Relaxed structures: P63mc CdS(10-10) on C2/m As2Te3(100)

3 cells of CdS(10-10) on 2 of As2Te3(100), with [1-210] along [010]; the film is strained by −1.2% and −3.1% in the plane and +2.7% along its normal. The learned potential PET-MAD placed the film on the substrate, for up to three pairs of terminations. DFT then relaxed up to 6 Å on each side of the interface, with the rest of the substrate held and the rest of the film rigid, and the same atoms of each slab alone.

The strained slab of P63mc CdS(10-10) alone (36 Cd and 36 S atoms), relaxed in r2SCAN+rVV10:
72
Lattice="4.0217 0 0 0 20.045 0 0 0 33.6" pbc="T T F"
S 0.723 5.86 6.741
S 0.722 12.542 6.742
S 0.722 19.224 6.742
Cd 0.725 1.426 7.569
Cd 0.726 8.107 7.57
Cd 0.727 14.79 7.571
Cd 2.734 5.225 8.08
Cd 2.733 11.907 8.081
Cd 2.733 18.589 8.08
S 2.735 2.667 8.308
S 2.736 9.349 8.309
S 2.736 16.031 8.309
S 2.733 6.009 10.557
S 2.733 12.691 10.557
S 2.733 19.373 10.557
Cd 2.733 1.848 10.713
Cd 2.733 8.529 10.714
Cd 2.733 15.211 10.714
S 0.722 2.724 11.926
Cd 0.722 5.267 11.893
S 0.722 9.406 11.926
Cd 0.722 11.949 11.893
S 0.722 16.087 11.926
Cd 0.722 18.631 11.893
Cd 0.722 1.928 14.323
S 0.723 6.068 14.291
Cd 0.722 8.61 14.323
S 0.723 12.75 14.291
Cd 0.722 15.291 14.323
S 0.723 19.432 14.291
S 2.732 2.724 15.617
Cd 2.733 5.267 15.583
S 2.732 9.406 15.617
Cd 2.733 11.949 15.583
S 2.732 16.087 15.617
Cd 2.733 18.631 15.583
Cd 2.733 1.928 18.014
S 2.734 6.068 17.981
Cd 2.733 8.61 18.014
S 2.734 12.75 17.981
Cd 2.733 15.291 18.014
S 2.734 19.432 17.981
S 0.722 2.724 19.307
Cd 0.722 5.267 19.273
S 0.722 9.406 19.307
Cd 0.722 11.949 19.273
S 0.722 16.087 19.307
Cd 0.722 18.631 19.273
Cd 0.722 1.928 21.704
S 0.723 6.068 21.671
Cd 0.722 8.61 21.704
S 0.723 12.75 21.671
Cd 0.722 15.291 21.704
S 0.723 19.432 21.671
Cd 2.734 5.192 22.884
Cd 2.734 11.873 22.884
Cd 2.734 18.555 22.884
S 2.733 2.669 23.04
S 2.733 9.35 23.04
S 2.733 16.032 23.04
S 2.735 6.002 25.296
S 2.735 12.684 25.296
S 2.735 19.366 25.296
Cd 2.737 1.883 25.514
Cd 2.737 8.564 25.514
Cd 2.737 15.246 25.514
Cd 0.724 4.761 26.03
Cd 0.724 11.442 26.03
Cd 0.724 18.124 26.03
S 0.726 2.513 26.859
S 0.726 9.195 26.859
S 0.726 15.877 26.859
